Relaxed structures from a DFT study of CFO adsorbed on Cu(111)

They can include metastable forms and reference structures, such as a clean host or a free molecule. Learned potentials proposed many of the starting structures, and made any amorphous part.

A slab (CCu64FO), relaxed in rev-vdW-DF2 with the first 32 atoms held:
67
Lattice="10.2041 0 0 -5.102 8.837 0 0 0 22.5" pbc="T T F"
Cu 1.276 0.736 6
Cu 3.826 0.736 6
Cu 6.378 0.736 6
Cu 8.929 0.736 6
Cu 0 2.946 6
Cu 2.551 2.946 6
Cu 5.102 2.946 6
Cu 7.653 2.946 6
Cu -1.276 5.155 6
Cu 1.275 5.155 6
Cu 3.826 5.155 6
Cu 6.378 5.155 6
Cu -2.551 7.364 6
Cu 0 7.364 6
Cu 2.551 7.364 6
Cu 5.102 7.364 6
Cu 0 0 8.083
Cu 2.551 0 8.083
Cu 5.102 0 8.083
Cu 7.653 0 8.083
Cu -1.276 2.209 8.083
Cu 1.275 2.209 8.083
Cu 3.826 2.209 8.083
Cu 6.378 2.209 8.083
Cu -2.551 4.418 8.083
Cu 0 4.418 8.083
Cu 2.551 4.418 8.083
Cu 5.102 4.418 8.083
Cu -3.827 6.628 8.083
Cu -1.276 6.628 8.083
Cu 1.276 6.628 8.083
Cu 3.826 6.628 8.083
Cu -0.025 1.49 10.144
Cu 5.067 1.491 10.149
Cu 7.622 1.49 10.149
Cu -1.302 3.7 10.146
Cu 6.344 3.7 10.145
Cu -2.584 5.911 10.14
Cu 5.069 5.907 10.139
Cu -3.857 8.12 10.141
Cu -1.312 8.118 10.138
Cu 1.244 8.117 10.145
Cu 3.797 8.116 10.142
Cu 2.516 1.511 10.168
Cu 1.254 3.707 10.18
Cu 3.781 3.689 10.157
Cu -0.017 5.899 10.173
Cu 2.509 5.897 10.17
Cu 1.226 0.734 12.198
Cu 3.799 0.737 12.198
Cu 6.344 0.759 12.209
Cu 8.887 0.752 12.209
Cu -0.064 2.939 12.181
Cu 5.083 2.961 12.199
Cu 7.613 2.966 12.208
Cu -1.341 5.176 12.193
Cu 3.822 5.185 12.179
Cu 6.341 5.176 12.206
Cu -2.596 7.384 12.204
Cu -0.051 7.407 12.199
Cu 2.522 7.408 12.193
Cu 5.063 7.382 12.205
Cu 2.532 2.929 12.294
Cu 1.203 5.236 12.283
C 2.155 3.566 14.081
O 1.566 4.616 14.323
F 2.535 2.841 15.172

A slab (CCu64FO), relaxed in rev-vdW-DF2 with the first 32 atoms held:
67
Lattice="10.2041 0 0 -5.102 8.837 0 0 0 22.5" pbc="T T F"
Cu 1.276 0.736 6
Cu 3.826 0.736 6
Cu 6.378 0.736 6
Cu 8.929 0.736 6
Cu 0 2.946 6
Cu 2.551 2.946 6
Cu 5.102 2.946 6
Cu 7.653 2.946 6
Cu -1.276 5.155 6
Cu 1.275 5.155 6
Cu 3.826 5.155 6
Cu 6.378 5.155 6
Cu -2.551 7.364 6
Cu 0 7.364 6
Cu 2.551 7.364 6
Cu 5.102 7.364 6
Cu 0 0 8.083
Cu 2.551 0 8.083
Cu 5.102 0 8.083
Cu 7.653 0 8.083
Cu -1.276 2.209 8.083
Cu 1.275 2.209 8.083
Cu 3.826 2.209 8.083
Cu 6.378 2.209 8.083
Cu -2.551 4.418 8.083
Cu 0 4.418 8.083
Cu 2.551 4.418 8.083
Cu 5.102 4.418 8.083
Cu -3.827 6.628 8.083
Cu -1.276 6.628 8.083
Cu 1.276 6.628 8.083
Cu 3.826 6.628 8.083
Cu 2.523 1.489 10.139
Cu 5.069 1.49 10.139
Cu 7.622 1.489 10.145
Cu -1.306 3.7 10.148
Cu 1.245 3.698 10.147
Cu 6.344 3.703 10.146
Cu -2.584 5.915 10.142
Cu -0.03 5.912 10.141
Cu -1.311 8.12 10.144
Cu 1.247 8.119 10.141
Cu -0.03 1.487 10.151
Cu 3.794 3.716 10.173
Cu 2.535 5.905 10.169
Cu 5.059 5.914 10.177
Cu -3.875 8.112 10.169
Cu 3.812 8.111 10.158
Cu 1.251 0.782 12.199
Cu 3.793 0.756 12.205
Cu 6.339 0.761 12.205
Cu 8.888 0.78 12.2
Cu 2.5 2.947 12.203
Cu 5.077 2.943 12.193
Cu -0.042 2.971 12.212
Cu 7.619 2.966 12.207
Cu -1.306 5.177 12.208
Cu 1.215 5.17 12.194
Cu 6.377 5.165 12.179
Cu -2.566 7.389 12.201
Cu -0.036 7.388 12.201
Cu 2.491 7.41 12.18
Cu 3.759 5.113 12.277
Cu 5.09 7.424 12.292
C 4.696 6.788 14.075
O 4.1 5.742 14.316
F 5.091 7.503 15.168
